Relaxed structures from a DFT study of Cl on O's site in amorphous Ga-Zn oxide (Ga:Zn = 2:1)

They can include metastable forms and reference structures, such as a clean host or a free molecule. Learned potentials proposed many of the starting structures, and made any amorphous part.

A periodic cell (ClGa48O95Zn24, charge +1), relaxed in r2SCAN:
168
Lattice="12.7882 0 0 0 12.7882 0 0 0 12.7882" pbc="T T T"
O 12.417 1.606 0.063
Ga 5.676 3.464 0.142
O 8.507 10.271 0.129
Ga 10.425 10.4 0.124
O 8.859 6.416 0.193
Ga 2.237 7.701 0.224
O 5.95 5.318 0.363
O 7.09 2.317 0.482
O 0.833 6.499 0.577
Zn 7.061 6.954 0.703
O 11.165 12.008 0.718
O 3.572 0.724 0.798
Zn 4.923 9.087 0.817
Ga 0.07 0.062 0.968
Ga 11.861 3.206 1.054
Zn 1.911 4.739 1.158
O 3.948 7.405 1.153
O 10.896 9.023 1.22
O 1.508 9.072 1.309
O 7.933 12.773 1.278
Ga 4.246 11.871 1.357
Zn 9.866 0.372 1.593
O 5.726 10.743 1.574
Ga 7.522 10.981 1.573
Zn 12.549 8.098 1.65
O 10.433 2.146 1.837
O 0.742 3.422 1.847
Ga 9.571 5.85 1.76
O 4.998 3.258 1.885
O 10.848 4.585 1.887
Ga 6.973 1.393 2.101
Ga 3.921 1.824 2.253
O 8.223 4.728 2.438
O 7.427 7.817 2.402
Zn 6.322 4.596 2.499
Zn 9.28 8.734 2.483
O 5.368 0.607 2.614
Ga 9.453 3.358 2.803
O 2.529 5.641 2.757
O 3.176 11.474 2.803
O 0.404 12.7 2.759
Ga 3.928 6.8 2.946
Zn 2.413 9.553 2.924
O 8.389 10.345 3.045
O 9.991 7.049 3.077
O 7.933 2.244 3.408
O 10.15 12.486 3.423
O 5.454 5.962 3.453
O 0.122 7.393 3.471
O 2.737 1.986 3.621
O 3.854 8.54 3.602
Zn 0.88 3.013 3.703
Ga 1.799 12.072 3.863
Ga 11.8 0.11 4.02
Ga 6.825 7.137 3.968
Ga 1.325 6.091 4.059
O 1.196 10.345 4.172
Zn 5.523 12.39 4.223
Ga 11.287 7.376 4.331
O 12.242 1.849 4.388
Ga 8.879 11.52 4.363
O 7.425 12.677 4.57
O 9.801 3.62 4.665
O 0.411 4.661 4.741
O 10.869 9.131 4.745
Ga 8.175 1.482 5.112
O 7.74 6.097 5.203
Ga 12.516 9.967 5.17
O 4.968 10.845 5.167
O 2.629 6.6 5.273
Ga 4.492 9.024 5.258
Ga 3.119 1.648 5.424
Ga 9.296 5.237 5.425
O 5.948 7.929 5.389
O 1.928 0.179 5.492
O 12.1 11.789 5.477
Ga 11.024 2.478 5.558
O 10.95 6.108 5.613
O 4.823 0.933 5.697
O 9.82 1.102 5.903
O 9.25 11.123 6.073
Zn 3.185 5.022 6.245
O 2.726 3.145 6.345
Ga 12.415 5.093 6.418
O 0.178 8.644 6.382
Zn 9.928 9.35 6.523
O 7.388 2.416 6.564
Zn 6.358 6.44 6.672
O 3.481 8.974 6.809
Ga 5.297 11.534 6.811
O 11.75 3.406 6.92
Zn 1.924 7.578 6.851
Ga 10.539 12.298 6.954
Ga 5.886 1.483 7.135
Ga 0.876 12.692 7.086
O 9.055 4.877 7.242
O 4.92 5.231 7.201
O 1.296 5.5 7.32
O 12.028 0.741 7.373
O 9.338 7.846 7.638
Cl 6.381 9.695 7.572
O 11.161 10.584 7.624
O 6.558 12.591 7.59
O 1.102 11.015 7.833
O 3.806 11.664 7.833
Ga 8.392 3.32 7.944
Ga 12.67 9.461 8.045
Ga 2.726 10.114 8.117
O 1.949 0.999 8.216
Zn 2.085 2.935 8.173
O 11.725 5.846 8.176
Ga 9.971 6.186 8.249
Ga 11.755 2.246 8.497
O 4.77 1.75 8.566
O 6.695 7.179 8.604
Zn 4.866 8.223 8.615
O 1.479 8.63 8.645
O 9.817 2.438 8.739
O 3.428 6.963 8.809
O 9.829 12.387 8.81
Ga 3.538 0.383 8.872
Ga 4.316 5.361 8.933
Ga 8.126 8.39 8.928
Ga 0.505 5.275 8.976
O 7.117 3.672 9.169
O 0.321 3.433 9.273
O 11.436 8.915 9.348
O 8.518 10.191 9.286
Zn 7.319 11.775 9.253
O 3.067 4.09 9.401
Ga 10.338 10.547 9.383
Zn 7.133 5.534 9.741
O 3.747 9.586 9.688
Ga 9.325 1.038 9.838
O 9.126 5.821 9.876
Zn 6.074 2.257 9.974
Ga 2.274 7.771 10.101
O 7.429 0.811 10.178
O 11.956 1.337 10.166
O 1.004 6.225 10.427
O 5.324 5.529 10.495
O 3.699 12.485 10.564
O 8.467 8.205 10.793
O 6.3 10.785 10.817
Ga 4.447 10.81 10.895
Zn 12.21 8.725 11.017
Ga 3.253 3.504 11.125
Ga 0.154 2.541 11.162
O 11.023 10.76 11.179
O 1.97 2.232 11.302
Ga 9.561 6.816 11.364
O 4.918 2.734 11.451
O 1.256 8.796 11.494
Zn 11.384 12.786 11.478
O 9.645 0.838 11.621
O 3.371 7.411 11.566
Ga 7.381 9.482 11.601
O 11.335 7.076 11.69
Zn 2.564 0.526 11.933
Ga 12.694 5.857 11.894
O 12.284 4.078 12.075
Ga 4.542 6.1 12.129
Zn 7.835 0.927 12.156
O 6.21 8.318 12.412
O 3.235 4.728 12.505
O 1.114 12.105 12.473
Zn 1.737 10.357 12.552
O 3.764 10.592 12.669

A periodic cell (ClGa48O95Zn24, charge +1), relaxed in HSE06:
168
Lattice="12.7882 0 0 0 12.7882 0 0 0 12.7882" pbc="T T T"
O 12.413 1.59 0.056
O 8.505 10.28 0.146
Ga 10.423 10.42 0.109
Ga 5.668 3.457 0.15
O 8.845 6.407 0.192
Ga 2.235 7.688 0.218
O 5.933 5.308 0.355
O 7.076 2.314 0.494
O 0.835 6.486 0.559
Zn 7.044 6.941 0.708
O 11.161 12.014 0.731
O 3.596 0.717 0.805
Zn 4.926 9.087 0.788
Ga 0.067 0.052 0.973
Ga 11.847 3.193 1.043
O 3.947 7.405 1.139
Zn 1.9 4.737 1.161
O 10.901 9.034 1.182
O 1.515 9.057 1.303
O 7.936 12.778 1.283
Ga 4.247 11.863 1.37
Zn 9.867 0.368 1.627
O 5.731 10.745 1.558
Ga 7.521 10.992 1.586
Zn 12.55 8.114 1.655
O 10.433 2.143 1.848
O 0.72 3.422 1.836
Ga 9.552 5.845 1.759
O 4.995 3.249 1.89
O 10.818 4.573 1.856
Ga 6.973 1.387 2.107
Ga 3.93 1.81 2.264
O 8.213 4.726 2.447
O 7.431 7.805 2.404
Zn 6.311 4.576 2.526
Zn 9.277 8.739 2.452
O 5.376 0.602 2.626
O 2.523 5.656 2.745
Ga 9.45 3.36 2.799
O 3.166 11.474 2.805
O 0.402 12.71 2.764
Ga 3.928 6.806 2.93
Zn 2.406 9.553 2.925
O 10.008 7.061 3.042
O 8.393 10.349 3.046
O 7.933 2.243 3.408
O 5.451 5.972 3.441
O 10.161 12.476 3.442
O 0.111 7.387 3.47
O 2.738 1.997 3.614
O 3.85 8.537 3.591
Zn 0.864 3.01 3.689
Ga 1.788 12.064 3.865
Ga 11.806 0.109 4.033
Ga 1.32 6.089 4.047
Ga 6.82 7.138 3.969
O 1.165 10.345 4.144
Ga 11.275 7.372 4.321
Zn 5.533 12.416 4.262
O 12.233 1.849 4.39
Ga 8.883 11.514 4.37
O 7.442 12.682 4.566
O 9.793 3.625 4.661
O 0.408 4.664 4.731
O 10.876 9.119 4.758
Ga 8.184 1.483 5.109
O 7.739 6.111 5.207
Ga 4.482 9.03 5.248
Ga 12.51 9.97 5.173
O 5.005 10.839 5.173
O 2.612 6.592 5.261
Ga 3.109 1.657 5.414
Ga 9.286 5.236 5.429
O 5.936 7.933 5.379
O 1.927 0.181 5.486
Ga 11.018 2.486 5.55
O 12.113 11.789 5.481
O 10.943 6.098 5.595
O 4.819 0.974 5.67
O 9.825 1.11 5.9
O 9.266 11.126 6.075
Zn 3.18 5.027 6.238
O 2.719 3.15 6.337
Ga 12.411 5.09 6.405
O 0.171 8.679 6.407
Zn 9.949 9.357 6.543
O 7.386 2.392 6.567
Zn 6.333 6.468 6.676
O 3.385 9.029 6.718
Zn 1.908 7.621 6.805
Ga 5.311 11.463 6.839
O 11.749 3.406 6.909
Ga 10.537 12.309 6.962
Ga 5.883 1.448 7.116
Ga 0.883 12.691 7.091
O 9.04 4.871 7.241
O 4.915 5.241 7.205
O 1.277 5.513 7.313
O 12.034 0.74 7.375
Cl 6.333 9.629 7.598
O 11.169 10.611 7.638
O 6.557 12.561 7.567
O 9.358 7.836 7.653
O 3.819 11.653 7.84
Ga 8.381 3.31 7.932
O 1.127 11.03 7.863
Ga 12.696 9.51 8.063
Ga 2.752 10.093 8.116
O 1.965 0.996 8.207
Zn 2.082 2.932 8.164
O 11.706 5.829 8.168
Ga 9.959 6.167 8.252
Ga 11.751 2.248 8.488
O 4.787 1.721 8.555
O 9.815 2.448 8.724
O 6.727 7.183 8.657
O 1.495 8.644 8.66
O 3.454 6.982 8.823
O 9.805 12.409 8.806
Ga 3.543 0.371 8.866
Ga 4.301 5.358 8.927
Zn 4.956 8.18 8.887
Ga 8.167 8.387 8.946
Ga 0.485 5.269 8.958
O 7.126 3.657 9.172
O 8.536 10.189 9.228
Zn 7.351 11.776 9.232
O 0.322 3.432 9.259
O 3.073 4.079 9.4
O 11.466 8.974 9.367
Ga 10.343 10.578 9.388
O 3.787 9.599 9.702
Ga 9.318 1.064 9.834
Zn 7.136 5.506 9.755
O 9.12 5.837 9.886
Zn 6.07 2.243 9.967
Ga 2.257 7.74 10.095
O 7.433 0.803 10.179
O 11.954 1.349 10.155
O 0.977 6.22 10.409
O 5.314 5.541 10.483
O 3.709 12.492 10.563
O 8.519 8.25 10.808
O 6.321 10.776 10.813
Ga 4.471 10.833 10.9
Zn 12.234 8.646 11.001
Ga 3.252 3.489 11.12
Ga 0.156 2.53 11.155
O 10.968 10.839 11.175
O 1.968 2.224 11.303
O 4.923 2.745 11.449
Ga 9.554 6.818 11.376
Zn 11.352 0.045 11.496
O 1.264 8.778 11.498
O 9.642 0.933 11.615
O 3.362 7.387 11.558
Ga 7.395 9.488 11.621
O 11.332 7.039 11.683
Zn 2.57 0.52 11.944
Ga 12.693 5.831 11.892
O 12.283 4.06 12.066
Ga 4.524 6.072 12.124
Zn 7.84 0.945 12.159
O 6.224 8.315 12.399
O 3.224 4.71 12.498
Zn 1.751 10.345 12.549
O 1.136 12.096 12.509
O 3.776 10.596 12.664

A periodic cell (Ga48O96Zn24), relaxed in r2SCAN:
168
Lattice="12.7882 0 0 0 12.7882 0 0 0 12.7882" pbc="T T T"
O 12.462 1.542 0.143
O 8.891 6.337 0.145
O 8.503 10.54 0.1
Ga 5.659 3.449 0.192
Ga 2.346 7.678 0.176
O 5.983 5.318 0.328
Zn 5.135 9.091 0.546
O 7.055 2.326 0.607
O 0.994 6.446 0.598
Zn 7.121 6.973 0.613
O 11.162 11.906 0.63
O 3.718 0.716 0.785
Ga 0.041 12.714 0.953
Ga 11.899 3.129 1.133
O 4.083 7.481 1.1
Zn 2.016 4.704 1.234
O 10.923 9.024 1.234
O 1.573 9.038 1.26
Ga 4.325 11.836 1.338
O 7.995 0.044 1.397
O 5.79 10.714 1.526
Zn 9.965 0.291 1.605
Zn 12.592 8.107 1.576
Ga 7.571 11.026 1.606
Ga 9.601 5.828 1.734
O 10.476 2.094 1.944
O 4.926 3.323 1.919
O 0.78 3.439 1.908
O 10.873 4.553 1.915
Ga 7.012 1.386 2.227
Ga 3.973 1.793 2.289
O 7.456 7.847 2.326
O 8.256 4.707 2.409
Zn 6.368 4.561 2.538
Zn 9.333 8.774 2.45
O 5.405 0.602 2.714
Ga 9.486 3.357 2.846
O 2.622 5.687 2.788
Zn 2.51 9.544 2.845
O 3.246 11.46 2.782
O 0.411 12.622 2.766
Ga 4.033 6.842 2.86
O 9.967 7.041 3.072
O 8.4 10.348 3.096
O 5.523 5.99 3.43
O 0.15 7.389 3.418
O 7.927 2.322 3.505
O 10.24 12.431 3.464
O 2.739 1.958 3.614
O 3.904 8.526 3.612
Zn 0.907 3.009 3.764
Ga 1.858 12.055 3.834
Ga 6.9 7.17 3.917
Ga 11.87 0.06 4.093
Ga 1.367 6.123 4.054
O 1.339 10.294 4.165
Ga 11.312 7.373 4.262
Ga 8.915 11.547 4.393
Zn 5.532 12.431 4.39
O 12.306 1.801 4.475
O 7.476 12.714 4.588
O 9.858 3.641 4.711
O 0.434 4.694 4.744
O 10.978 9.161 4.663
O 7.741 6.01 5.111
Ga 12.646 9.937 5.12
Ga 8.183 1.52 5.181
Ga 4.584 9.033 5.227
O 2.582 6.627 5.345
O 5.19 10.794 5.271
Ga 3.114 1.655 5.433
O 6.058 7.948 5.392
O 1.972 0.151 5.471
Ga 9.335 5.264 5.459
O 12.276 11.744 5.542
O 4.865 1.101 5.628
Ga 11.039 2.443 5.593
O 10.979 6.154 5.599
O 9.813 1.105 5.952
O 9.313 11.132 6.109
Zn 3.087 4.994 6.237
O 2.594 3.139 6.321
Ga 12.397 5.099 6.421
O 0.151 8.684 6.434
Zn 10.137 9.415 6.448
Zn 6.313 6.268 6.52
O 7.396 2.406 6.653
O 3.53 8.999 6.772
O 11.79 3.388 6.931
Zn 1.904 7.565 6.927
Ga 5.555 11.152 7.031
Ga 0.779 12.669 6.993
Ga 5.899 1.372 7.133
O 4.853 5.155 7.132
Ga 10.344 12.321 7.23
O 9.029 5.004 7.288
O 1.227 5.523 7.373
O 9.264 7.985 7.42
O 11.923 0.683 7.466
O 6.627 12.509 7.578
O 6.203 9.635 7.797
O 1.104 11.04 7.832
O 3.919 11.638 7.786
O 11.044 10.586 7.927
Ga 8.401 3.405 7.958
Ga 2.75 10.182 8.043
O 1.94 0.971 8.124
Ga 12.678 9.533 8.081
Zn 2.029 2.922 8.184
O 11.614 5.819 8.197
Ga 7.706 8.651 8.188
Ga 9.917 6.415 8.266
Zn 4.895 8.259 8.259
O 6.668 7.114 8.357
Ga 11.743 2.259 8.542
O 4.795 1.725 8.55
O 1.52 8.672 8.643
O 3.495 7.012 8.734
Ga 3.537 0.364 8.791
O 9.832 2.551 8.791
O 9.358 12.505 8.822
Ga 4.318 5.369 8.88
Ga 0.402 5.277 9.013
O 7.174 3.788 9.216
O 0.315 3.423 9.301
O 11.533 8.592 9.298
Zn 7.436 11.889 9.29
O 3.079 4.087 9.381
O 8.385 9.904 9.42
Ga 10.273 9.959 9.633
Zn 7.172 5.682 9.704
O 3.749 9.633 9.668
Ga 9.22 1.201 9.904
O 9.045 6.312 9.911
Zn 6.056 2.381 9.951
Ga 2.624 8.055 10.055
O 11.945 1.311 10.188
O 7.36 0.962 10.305
O 5.358 5.529 10.411
O 0.903 6.225 10.46
O 3.684 12.496 10.502
Zn 12.591 8.076 10.736
Ga 4.543 10.882 10.831
O 6.382 10.928 10.787
O 11.03 10.864 11.049
Ga 3.243 3.489 11.105
Ga 0.158 2.428 11.239
O 1.987 2.196 11.302
O 1.434 8.764 11.447
O 9.463 8.826 11.389
Ga 7.666 9.628 11.411
Zn 11.24 12.754 11.429
O 4.918 2.77 11.467
Ga 9.726 7.023 11.476
O 3.517 7.386 11.533
O 9.636 1.025 11.671
O 11.49 6.933 11.901
Zn 2.643 0.515 11.957
Ga 0.02 5.677 12.018
O 12.298 3.953 12.146
Ga 4.6 6.012 12.052
O 6.515 8.362 12.158
Zn 7.83 0.967 12.258
O 3.24 4.724 12.482
Zn 1.808 10.332 12.504
O 3.862 10.579 12.597
O 1.247 12.081 12.553
Ga 10.392 10.198 12.697

A periodic cell (Ga48O96Zn24), relaxed in HSE06:
168
Lattice="12.7882 0 0 0 12.7882 0 0 0 12.7882" pbc="T T T"
O 12.461 1.536 0.142
O 8.887 6.335 0.146
O 8.5 10.545 0.105
Ga 5.662 3.459 0.198
Ga 2.343 7.671 0.177
O 5.963 5.326 0.31
Zn 5.135 9.097 0.539
O 7.053 2.335 0.61
O 0.996 6.436 0.583
Zn 7.113 6.967 0.608
O 11.163 11.912 0.634
O 3.727 0.713 0.792
Ga 0.041 12.713 0.957
Ga 11.891 3.126 1.127
O 4.057 7.523 1.12
Zn 2.007 4.715 1.239
O 10.921 9.04 1.23
O 1.566 9.036 1.255
Ga 4.319 11.832 1.338
O 7.997 0.05 1.397
O 5.79 10.727 1.521
Zn 9.967 0.287 1.625
Zn 12.59 8.131 1.59
Ga 7.569 11.037 1.606
Ga 9.584 5.822 1.736
O 10.474 2.094 1.945
O 4.94 3.313 1.924
O 0.765 3.445 1.901
O 10.849 4.543 1.899
Ga 7.012 1.388 2.221
Ga 3.984 1.786 2.294
O 7.46 7.837 2.329
O 8.247 4.699 2.413
Zn 9.325 8.774 2.437
Zn 6.361 4.538 2.584
O 5.413 0.607 2.72
Ga 9.485 3.356 2.841
O 2.619 5.698 2.793
Zn 2.511 9.542 2.841
O 3.236 11.46 2.776
O 0.411 12.628 2.768
Ga 4.028 6.853 2.859
O 9.973 7.043 3.055
O 8.403 10.358 3.09
O 5.519 5.999 3.42
O 0.139 7.38 3.42
O 7.925 2.317 3.504
O 10.25 12.428 3.477
O 2.751 1.973 3.611
O 3.884 8.52 3.639
Zn 0.897 3.009 3.753
Ga 1.849 12.043 3.832
Ga 6.899 7.165 3.915
Ga 11.877 0.059 4.099
Ga 1.362 6.125 4.056
O 1.319 10.29 4.143
Ga 11.302 7.364 4.257
Ga 8.92 11.546 4.394
Zn 5.547 12.436 4.401
O 12.301 1.799 4.476
O 7.488 12.714 4.595
O 9.852 3.637 4.706
O 0.436 4.696 4.743
O 10.992 9.144 4.684
O 7.742 6.004 5.102
Ga 12.65 9.934 5.126
Ga 8.188 1.52 5.178
Ga 4.593 9.035 5.232
O 5.194 10.793 5.278
Ga 3.113 1.654 5.424
O 2.561 6.622 5.355
O 6.062 7.946 5.383
O 1.972 0.152 5.459
Ga 9.332 5.255 5.458
O 12.296 11.742 5.538
O 4.86 1.1 5.631
Ga 11.036 2.444 5.587
O 10.974 6.14 5.586
O 9.814 1.11 5.951
O 9.332 11.135 6.103
Zn 3.091 4.989 6.222
O 2.602 3.135 6.315
Ga 12.393 5.092 6.415
Zn 6.316 6.272 6.517
O 0.166 8.707 6.452
Zn 10.145 9.416 6.46
O 7.396 2.396 6.65
O 3.547 9.001 6.78
O 11.78 3.387 6.925
Zn 1.901 7.566 6.939
Ga 5.556 11.142 7.036
Ga 0.787 12.669 6.991
Ga 5.899 1.363 7.128
O 4.845 5.168 7.128
Ga 10.345 12.323 7.234
O 9.017 4.997 7.284
O 1.205 5.522 7.377
O 9.268 7.984 7.433
O 11.927 0.68 7.462
O 6.62 12.503 7.576
O 6.219 9.632 7.793
O 1.118 11.05 7.84
O 3.927 11.631 7.796
O 11.048 10.595 7.931
Ga 8.399 3.395 7.951
Ga 2.758 10.178 8.046
O 1.952 0.968 8.112
Ga 12.694 9.555 8.093
Zn 2.027 2.922 8.176
O 11.595 5.817 8.191
Ga 7.714 8.65 8.198
Ga 9.9 6.402 8.265
Zn 4.906 8.259 8.262
O 6.675 7.116 8.354
O 4.806 1.709 8.549
Ga 11.739 2.253 8.538
O 3.499 7.017 8.747
O 1.539 8.688 8.655
Ga 3.541 0.359 8.788
O 9.829 2.546 8.78
O 9.357 12.512 8.819
Ga 4.302 5.368 8.87
Ga 0.374 5.267 9.007
O 7.183 3.779 9.212
O 0.308 3.417 9.286
O 11.561 8.632 9.314
Zn 7.439 11.895 9.289
O 3.087 4.073 9.381
O 8.397 9.894 9.427
Ga 10.281 9.972 9.634
Zn 7.174 5.671 9.694
O 3.766 9.64 9.675
Ga 9.216 1.207 9.897
O 9.045 6.313 9.915
Zn 6.053 2.38 9.953
Ga 2.651 8.076 10.064
O 11.947 1.313 10.184
O 7.366 0.967 10.306
O 5.354 5.521 10.386
O 0.872 6.201 10.458
O 3.685 12.497 10.498
Zn 12.61 8.045 10.728
Ga 4.554 10.894 10.831
O 6.388 10.925 10.78
Ga 3.241 3.477 11.103
O 11.003 10.882 11.057
Ga 0.154 2.422 11.241
O 1.982 2.193 11.303
O 1.45 8.754 11.447
O 9.459 8.826 11.402
Ga 7.671 9.633 11.417
Zn 11.231 12.769 11.439
O 4.923 2.784 11.473
Ga 9.721 7.027 11.482
O 3.521 7.373 11.542
O 9.639 1.056 11.657
O 11.484 6.926 11.894
Zn 2.643 0.511 11.963
Ga 0.003 5.667 12.02
Ga 4.59 5.983 12.016
O 12.292 3.944 12.144
O 6.522 8.373 12.164
Zn 7.843 0.994 12.257
O 3.235 4.712 12.475
Zn 1.815 10.328 12.504
O 3.868 10.59 12.591
O 1.251 12.076 12.569
Ga 10.384 10.208 12.698

A periodic cell (Ga48O96Zn24), relaxed in r2SCAN:
168
Lattice="12.7882 0 0 0 12.7882 0 0 0 12.7882" pbc="T T T"
O 12.46 1.631 0.051
O 8.884 6.525 0.144
O 8.532 10.219 0.098
Ga 10.454 10.39 0.086
Ga 5.715 3.436 0.158
Ga 2.255 7.696 0.215
O 5.972 5.295 0.366
O 7.107 2.268 0.512
O 0.83 6.511 0.549
Zn 7.071 6.923 0.729
O 11.209 12.01 0.656
O 3.611 0.697 0.828
Zn 4.934 9.069 0.836
Ga 0.107 0.074 0.928
Ga 11.892 3.224 1.027
Zn 1.931 4.751 1.119
O 3.941 7.411 1.18
O 10.933 9.044 1.214
O 1.54 9.075 1.312
O 7.978 12.746 1.267
Ga 4.314 11.861 1.414
Zn 9.915 0.379 1.537
Ga 7.566 10.952 1.547
Zn 12.576 8.106 1.625
O 5.775 10.707 1.571
Ga 9.597 5.872 1.68
O 10.454 2.16 1.8
O 0.76 3.452 1.836
O 10.866 4.603 1.832
O 5.042 3.232 1.905
Ga 7.004 1.326 2.143
Ga 3.98 1.791 2.287
O 8.247 4.735 2.341
O 7.446 7.822 2.406
Zn 6.352 4.58 2.525
Zn 9.314 8.734 2.463
O 5.398 0.537 2.672
O 2.538 5.629 2.74
O 0.457 12.697 2.721
Ga 9.469 3.376 2.757
Zn 2.456 9.535 2.932
O 3.262 11.45 2.878
Ga 3.935 6.79 2.962
O 10.016 7.041 3.031
O 8.437 10.342 3.026
O 7.954 2.279 3.395
O 0.142 7.391 3.444
O 10.203 12.485 3.362
O 5.474 5.966 3.451
O 2.768 2.009 3.62
O 3.913 8.54 3.62
Zn 0.939 3.03 3.687
Ga 1.833 12.068 3.855
Ga 11.842 0.122 3.975
Ga 1.331 6.083 4.038
Ga 6.857 7.131 3.97
O 1.214 10.344 4.141
O 12.297 1.857 4.342
Ga 11.302 7.378 4.291
Ga 8.926 11.54 4.322
Zn 5.55 12.368 4.404
O 7.49 12.718 4.5
O 9.846 3.616 4.624
O 0.407 4.668 4.73
O 10.888 9.135 4.698
Ga 8.246 1.503 5.092
O 7.732 5.974 5.125
Ga 12.528 9.972 5.134
O 2.65 6.585 5.24
Ga 4.597 9.005 5.258
O 5.297 10.728 5.338
Ga 3.166 1.671 5.425
Ga 9.326 5.215 5.414
O 6.055 7.919 5.437
O 12.13 11.8 5.428
O 1.994 0.175 5.478
Ga 11.09 2.49 5.519
O 4.898 1.059 5.605
O 10.954 6.124 5.581
O 9.905 1.099 5.851
O 9.298 11.15 6.033
O 2.649 3.134 6.342
Zn 3.154 5 6.25
O 0.216 8.638 6.324
Ga 12.409 5.119 6.41
Zn 9.937 9.364 6.481
O 7.457 2.313 6.604
Zn 6.39 6.321 6.627
Zn 1.954 7.574 6.819
O 3.559 8.95 6.798
O 11.764 3.422 6.902
Ga 10.623 12.302 6.911
Ga 5.977 1.259 7.095
Ga 5.658 10.988 7.121
Ga 0.965 12.706 7.08
O 9.07 4.882 7.227
O 4.893 5.178 7.16
O 12.123 0.764 7.334
O 1.287 5.546 7.304
O 9.258 7.908 7.568
O 11.222 10.569 7.551
O 6.702 12.41 7.585
O 1.171 11.01 7.784
O 4.005 11.547 7.837
Ga 8.429 3.312 7.94
Ga 12.72 9.453 7.99
O 11.692 5.878 8.146
O 6.25 9.547 8.073
Ga 2.786 10.112 8.102
O 2.082 0.949 8.206
Zn 2.125 2.897 8.206
Ga 9.926 6.277 8.224
Zn 4.923 8.21 8.427
O 4.901 1.635 8.532
Ga 11.795 2.249 8.478
O 6.724 7.032 8.462
O 1.513 8.608 8.587
O 9.863 2.424 8.724
Ga 7.847 8.576 8.662
Ga 3.669 0.28 8.829
O 3.504 6.983 8.807
O 10.01 12.403 8.795
Ga 4.372 5.37 8.914
Ga 0.482 5.322 8.957
O 8.559 10.258 9.146
O 0.361 3.456 9.243
O 7.179 3.671 9.185
O 11.48 8.908 9.289
Ga 10.368 10.52 9.313
O 3.151 4.06 9.383
Zn 7.316 11.737 9.361
Zn 7.194 5.555 9.711
Ga 9.359 1.007 9.799
O 3.632 9.575 9.764
Zn 6.114 2.266 9.945
O 9.183 5.802 9.865
O 12.041 1.337 10.146
Ga 2.388 7.874 10.081
O 7.475 0.796 10.174
O 1.012 6.259 10.401
O 5.375 5.512 10.484
O 8.35 8.217 10.612
O 3.759 12.467 10.564
Ga 4.443 10.772 10.922
O 6.301 10.775 10.888
Zn 12.261 8.727 10.96
Ga 3.31 3.5 11.114
O 11.046 10.724 11.137
Ga 0.204 2.554 11.153
O 2.019 2.237 11.305
Ga 9.529 6.925 11.271
Zn 11.43 12.752 11.401
O 4.969 2.715 11.452
O 1.291 8.81 11.486
O 9.696 0.821 11.587
O 11.322 7.122 11.647
O 3.396 7.387 11.576
Ga 7.361 9.414 11.591
Ga 12.685 5.892 11.85
Zn 2.639 0.529 11.925
O 12.319 4.098 12.049
Ga 4.592 6.088 12.101
Zn 7.893 0.944 12.152
O 6.196 8.264 12.427
O 1.158 12.118 12.439
O 3.279 4.72 12.497
Zn 1.769 10.364 12.558
O 3.784 10.586 12.711
